Relaxed surfaces of WS4B (P21)

Miller indices refer to the conventional cell with roughly a = 6.2 Å, b = 10.8 Å, c = 13.9 Å, beta = 90.0°. A slab's termination, or an adsorbate's site, needn't be the most stable one. Unless it was free, the lattice is the bulk crystal's, which may come from another functional.

A (001) slab (8 B, 32 S and 8 W atoms), relaxed in r2SCAN+rVV10 with the first 20 atoms held:
48
Lattice="6.3308 0 0 0 10.6866 0 0 0 24.6602" pbc="T T F"
S 1.826 1.686 10.502
S 4.986 1.69 10.512
S 0.251 4.359 10.5
S 3.421 4.364 10.503
S 1.822 7.035 10.5
S 4.995 7.036 10.506
S 0.231 9.706 10.502
S 3.395 9.701 10.491
S 3.447 6.192 13.635
S 3.405 0.196 13.707
B 0.81 2.592 13.747
S 2.462 3.276 13.667
B 2.05 5.043 13.703
B 2.945 7.935 13.687
S 1.293 8.618 13.723
S 4.342 9.054 13.676
B 1.704 10.384 13.729
S 0.309 0.847 13.759
S 5.749 3.712 13.81
S 0.352 5.541 13.771
S 1.825 1.692 7.346
S 4.989 1.691 7.348
S 0.248 4.359 7.347
S 3.414 4.361 7.347
S 1.825 7.032 7.344
S 4.992 7.032 7.344
S 0.234 9.706 7.343
S 3.403 9.704 7.343
W 0.242 2.57 8.926
W 3.409 2.573 8.926
W 1.831 5.243 8.924
W 4.998 5.245 8.925
W 0.241 7.917 8.922
W 3.408 7.912 8.921
W 1.817 10.587 8.919
W 4.984 10.589 8.925
S 5.103 7.221 16.967
S 6 10.093 16.97
S 5.058 1.248 17.08
S 4.103 4.312 17.098
B 4.612 8.967 17.13
B 3.713 6.086 17.228
B 3.37 0.736 17.319
B 2.476 3.628 17.437
S 2.969 9.647 17.4
S 1.976 1.878 17.529
S 2.04 6.592 17.582
S 1.106 4.749 17.742

A (001) slab (8 B, 32 S and 8 W atoms), relaxed in r2SCAN+rVV10 with the first 24 atoms held:
48
Lattice="6.3308 0 0 0 10.6866 0 0 0 24.477" pbc="T T F"
S 1.827 1.691 10.68
S 4.985 1.693 10.674
S 0.255 4.358 10.688
S 3.418 4.363 10.678
S 1.823 7.03 10.677
S 4.994 7.034 10.667
S 0.228 9.708 10.677
S 3.398 9.702 10.68
W 0.241 2.567 12.241
W 3.41 2.574 12.241
W 1.834 5.243 12.241
W 4.999 5.247 12.238
W 0.239 7.917 12.236
W 3.409 7.911 12.236
W 1.815 10.586 12.236
W 4.981 10.59 12.239
S 1.826 1.686 13.8
S 4.986 1.69 13.81
S 0.251 4.359 13.797
S 3.421 4.364 13.8
S 1.822 7.035 13.797
S 4.995 7.036 13.803
S 0.231 9.706 13.799
S 3.395 9.701 13.789
S 3.296 0.228 7.137
S 4.244 9.076 7.082
S 5.634 3.733 7.23
S 0.253 5.571 7.232
B 2.855 7.952 7.244
B 0.698 2.607 7.303
S 2.36 3.285 7.323
B 1.956 5.06 7.278
S 3.361 6.204 7.284
B 1.599 10.405 7.289
S 0.196 0.86 7.387
S 1.199 8.63 7.372
S 2.451 3.287 17.105
S 3.454 6.204 17.09
S 3.396 0.228 17.245
S 0.288 0.861 17.193
B 0.794 2.609 17.233
B 2.051 5.061 17.188
B 2.951 7.95 17.174
S 1.29 8.628 17.154
S 4.346 9.076 17.247
B 1.693 10.403 17.199
S 0.354 5.571 17.34
S 5.736 3.733 17.395

A (001) slab (16 B, 64 S and 16 W atoms), relaxed in r2SCAN+rVV10 with the first 56 atoms held:
96
Lattice="6.3308 0 0 0 10.6866 0 0 0 37.5205" pbc="T T F"
W 0.241 2.567 12.241
W 3.41 2.574 12.241
W 1.834 5.243 12.241
W 4.999 5.247 12.238
W 0.239 7.917 12.236
W 3.409 7.911 12.236
W 1.815 10.586 12.236
W 4.981 10.59 12.239
S 1.826 1.686 13.8
S 4.986 1.69 13.81
S 0.251 4.359 13.797
S 3.421 4.364 13.8
S 1.822 7.035 13.797
S 4.995 7.036 13.803
S 0.231 9.706 13.799
S 3.395 9.701 13.789
S 3.447 6.192 16.933
S 3.405 0.196 17.005
B 0.81 2.592 17.044
S 2.462 3.276 16.965
B 2.05 5.043 17.001
B 2.945 7.935 16.985
S 1.293 8.618 17.021
S 4.342 9.054 16.973
B 1.704 10.384 17.027
S 0.309 0.847 17.056
S 5.749 3.712 17.107
S 0.352 5.541 17.069
S 6.056 9.055 20.413
S 5.122 0.198 20.452
B 2.529 2.592 20.536
S 4.181 3.274 20.5
S 1.133 3.711 20.547
B 3.77 5.041 20.494
S 2.069 5.539 20.516
S 5.165 6.191 20.464
B 4.664 7.936 20.476
B 3.424 10.387 20.52
S 2.027 0.848 20.588
S 3.012 8.62 20.556
S 0.479 1.693 23.717
S 3.652 1.691 23.723
S 2.08 4.358 23.731
S 5.243 4.363 23.721
S 0.488 7.034 23.711
S 3.648 7.03 23.721
S 2.053 9.708 23.72
S 5.223 9.702 23.723
W 2.066 2.567 25.285
W 5.235 2.574 25.285
W 0.493 5.247 25.281
W 3.659 5.243 25.285
W 2.064 7.917 25.279
W 5.233 7.911 25.279
W 0.475 10.59 25.282
W 3.64 10.586 25.279
S 4.254 9.057 7.017
S 3.307 0.21 7.079
S 5.655 3.715 7.16
S 0.274 5.554 7.178
B 2.87 7.936 7.238
B 0.716 2.591 7.29
B 1.975 5.043 7.276
S 3.379 6.189 7.311
B 1.614 10.389 7.28
S 0.211 0.845 7.391
S 2.376 3.269 7.355
S 1.217 8.616 7.401
S 1.827 1.69 10.661
S 4.985 1.693 10.657
S 0.252 4.358 10.662
S 3.418 4.363 10.661
S 1.823 7.029 10.659
S 4.994 7.033 10.651
S 0.229 9.707 10.659
S 3.4 9.703 10.655
S 0.48 1.69 26.869
S 3.651 1.686 26.861
S 2.074 4.359 26.865
S 5.246 4.364 26.861
S 0.489 7.036 26.864
S 3.647 7.034 26.859
S 2.056 9.706 26.86
S 5.222 9.701 26.858
S 4.257 3.272 30.119
S 5.263 6.188 30.13
S 2.096 0.846 30.209
B 3.86 5.045 30.24
B 4.758 7.935 30.231
S 3.098 8.613 30.166
B 3.499 10.387 30.244
S 5.2 0.211 30.343
B 2.604 2.592 30.283
S 2.167 5.553 30.442
S 6.15 9.059 30.361
S 1.22 3.713 30.504
